Relaxed surfaces of Co2ZnSi (Fm-3m)

Miller indices refer to the conventional cell with roughly a = 5.6 Å. A slab's termination, or an adsorbate's site, needn't be the most stable one. Unless it was free, the lattice is the bulk crystal's, which may come from another functional.

A (110) slab (12 Co, 6 Si and 6 Zn atoms), relaxed in r2SCAN:
24
Lattice="3.9712 0 0 0 5.4858 0 0 0 23.9479" pbc="T T F"
Zn 0 0 6.719
Co 1.986 1.403 7.061
Si 0 2.743 7.086
Co 1.986 4.083 7.061
Si 1.986 0 8.947
Co 0 1.348 9.025
Zn 1.986 2.743 9.025
Co 0 4.138 9.025
Zn 0 0 10.997
Co 1.986 1.364 10.988
Si 0 2.743 10.975
Co 1.986 4.122 10.988
Si 1.986 0 12.973
Co 0 1.379 12.96
Zn 1.986 2.743 12.951
Co 0 4.106 12.96
Zn 0 0 14.923
Co 1.986 1.395 14.923
Co 1.986 4.09 14.923
Si 0 2.743 15.001
Si 1.986 0 16.862
Co 0 1.34 16.887
Co 0 4.145 16.887
Zn 1.986 2.743 17.229

A (331) slab (36 Co, 18 Si and 18 Zn atoms, net moment 1.5 μB), relaxed in r2SCAN:
72
Lattice="3.9712 0 0 0 16.9299 0 0 0 25.6011" pbc="T T F"
Zn 0 16.767 7.007
Co 1.986 1.308 7.479
Co 0 9.901 7.458
Si 0 2.597 7.729
Si 1.986 11.25 7.732
Zn 1.986 13.94 7.904
Co 1.986 3.92 7.995
Zn 0 5.352 7.983
Co 0 12.481 8.05
Co 1.986 6.678 8.585
Co 0 15.099 8.734
Si 0 7.963 8.921
Si 1.986 16.418 8.966
Co 1.986 9.323 9.138
Co 0 0.824 9.319
Zn 1.986 2.187 9.654
Zn 0 10.696 9.672
Co 0 3.535 9.924
Co 1.986 12.035 9.943
Si 1.986 4.874 10.151
Si 0 13.336 10.247
Co 0 6.174 10.496
Co 1.986 14.647 10.549
Zn 1.986 7.535 10.812
Zn 0 15.978 10.934
Co 1.986 0.382 11.23
Co 0 8.855 11.172
Si 0 1.725 11.529
Si 1.986 10.202 11.473
Co 1.986 3.067 11.866
Co 0 11.552 11.885
Zn 0 4.412 12.137
Zn 1.986 12.887 12.178
Co 1.986 5.74 12.436
Co 0 14.198 12.537
Si 0 7.062 12.765
Si 1.986 15.538 12.836
Co 1.986 8.402 13.064
Co 0 16.86 13.165
Zn 0 9.713 13.423
Zn 1.986 1.258 13.464
Co 0 2.604 13.735
Co 1.986 11.048 13.716
Si 1.986 3.946 14.072
Si 0 12.398 14.128
Co 0 5.289 14.371
Co 1.986 13.746 14.429
Zn 1.986 6.623 14.667
Zn 0 15.066 14.789
Co 0 7.953 15.052
Co 1.986 16.426 15.105
Si 1.986 9.264 15.354
Si 0 0.797 15.45
Co 1.986 2.136 15.677
Co 0 10.565 15.658
Zn 0 3.483 15.947
Zn 1.986 11.905 15.93
Co 1.986 4.847 16.282
Co 0 13.278 16.463
Si 0 6.182 16.635
Si 1.986 14.637 16.68
Co 1.986 7.502 16.867
Co 0 15.922 17.016
Zn 1.986 0.319 17.618
Co 0 1.751 17.606
Co 1.986 10.119 17.552
Zn 0 8.66 17.697
Si 1.986 3.073 17.872
Si 0 11.35 17.869
Co 0 4.362 18.122
Co 1.986 12.699 18.143
Zn 1.986 5.834 18.595
